Relaxed crystal structures

Ta2Ru4CuGe (P4/mmm), relaxed in r2SCAN:
{"group": "P4/mmm", "cell": {"a": 4.334, "c": 6.113}, "sites": [["Cu", "1a", 0, 0, 0], ["Ge", "1d", 0.5, 0.5, 0.5], ["Ta", "1b", 0, 0, 0.5], ["Ta", "1c", 0.5, 0.5, 0], ["Ru", "4i", 0, 0.5, 0.2531]]}

V2Ru4CuGe (P4/mmm), relaxed in r2SCAN:
{"group": "P4/mmm", "cell": {"a": 4.206, "c": 5.932}, "sites": [["Cu", "1a", 0, 0, 0], ["Ge", "1d", 0.5, 0.5, 0.5], ["V", "1b", 0, 0, 0.5], ["V", "1c", 0.5, 0.5, 0], ["Ru", "4i", 0, 0.5, 0.2514]]}

V3Ru5CuGe (R3m), relaxed in r2SCAN:
{"group": "R3m", "cell": {"a": 4.202, "c": 25.825}, "sites": [["Cu", "3a", 0, 0, 0], ["Ge", "3a", 0, 0, 0.1998], ["V", "3a", 0, 0, 0.3937], ["V", "3a", 0, 0, 0.6036], ["V", "3a", 0, 0, 0.8001], ["Ru", "3a", 0, 0, 0.1018], ["Ru", "3a", 0, 0, 0.2982], ["Ru", "3a", 0, 0, 0.4984], ["Ru", "3a", 0, 0, 0.703], ["Ru", "3a", 0, 0, 0.8981]]}

V3Os5CuGe (R3m), relaxed in r2SCAN:
{"group": "R3m", "cell": {"a": 4.233, "c": 25.971}, "sites": [["Cu", "3a", 0, 0, 0], ["Ge", "3a", 0, 0, 0.2001], ["V", "3a", 0, 0, 0.3954], ["V", "3a", 0, 0, 0.604], ["V", "3a", 0, 0, 0.7996], ["Os", "3a", 0, 0, 0.1015], ["Os", "3a", 0, 0, 0.2986], ["Os", "3a", 0, 0, 0.4987], ["Os", "3a", 0, 0, 0.7023], ["Os", "3a", 0, 0, 0.8981]]}

V3Fe5CuGe (R3m), relaxed in r2SCAN:
{"group": "R3m", "cell": {"a": 4.106, "c": 25.363}, "sites": [["Cu", "3a", 0, 0, 0], ["Ge", "3a", 0, 0, 0.1999], ["V", "3a", 0, 0, 0.3963], ["V", "3a", 0, 0, 0.5997], ["V", "3a", 0, 0, 0.8021], ["Fe", "3a", 0, 0, 0.0995], ["Fe", "3a", 0, 0, 0.2989], ["Fe", "3a", 0, 0, 0.4961], ["Fe", "3a", 0, 0, 0.7013], ["Fe", "3a", 0, 0, 0.9024]]}

VWRu4CuGe (P4/mmm), relaxed in r2SCAN:
{"group": "P4/mmm", "cell": {"a": 4.277, "c": 5.926}, "sites": [["Cu", "1a", 0, 0, 0], ["Ge", "1d", 0.5, 0.5, 0.5], ["W", "1b", 0, 0, 0.5], ["V", "1c", 0.5, 0.5, 0], ["Ru", "4i", 0, 0.5, 0.2479]]}

V3Ru3Os2CuGe (R3m), relaxed in r2SCAN:
{"group": "R3m", "cell": {"a": 4.22, "c": 25.821}, "sites": [["Cu", "3a", 0, 0, 0], ["Ge", "3a", 0, 0, 0.2], ["V", "3a", 0, 0, 0.3945], ["V", "3a", 0, 0, 0.6043], ["V", "3a", 0, 0, 0.7996], ["Ru", "3a", 0, 0, 0.1015], ["Ru", "3a", 0, 0, 0.2981], ["Os", "3a", 0, 0, 0.4979], ["Ru", "3a", 0, 0, 0.7029], ["Os", "3a", 0, 0, 0.8985]]}

V3Ru5CuGe (R-3m), relaxed in r2SCAN:
{"group": "R-3m", "cell": {"a": 4.206, "c": 51.583}, "sites": [["V", "3a", 0, 0, 0], ["V", "6c", 0, 0, 0.0976], ["Ge", "6c", 0, 0, 0.2002], ["V", "6c", 0, 0, 0.2975], ["Cu", "6c", 0, 0, 0.3998], ["V", "3b", 0, 0, 0.5], ["Ru", "6c", 0, 0, 0.0481], ["Ru", "6c", 0, 0, 0.1503], ["Ru", "6c", 0, 0, 0.249], ["Ru", "6c", 0, 0, 0.3484], ["Ru", "6c", 0, 0, 0.4509]]}

V3Ru5CuGe (Cm), relaxed in r2SCAN:
{"group": "Cm", "cell": {"a": 12.742, "b": 4.17, "c": 5.176, "beta": 106.61}, "sites": [["Cu", "2a", 0, 0, 0], ["Ge", "2a", 0.198, 0, 0.7927], ["V", "2a", 0.4059, 0, 0.6232], ["V", "2a", 0.5998, 0, 0.3681], ["V", "2a", 0.8104, 0, 0.1918], ["Ru", "2a", -0.0012, 0, 0.4955], ["Ru", "2a", 0.2061, 0, 0.3003], ["Ru", "2a", 0.3971, 0, 0.1007], ["Ru", "2a", 0.6058, 0, 0.8919], ["Ru", "2a", 0.7995, 0, 0.6866]]}
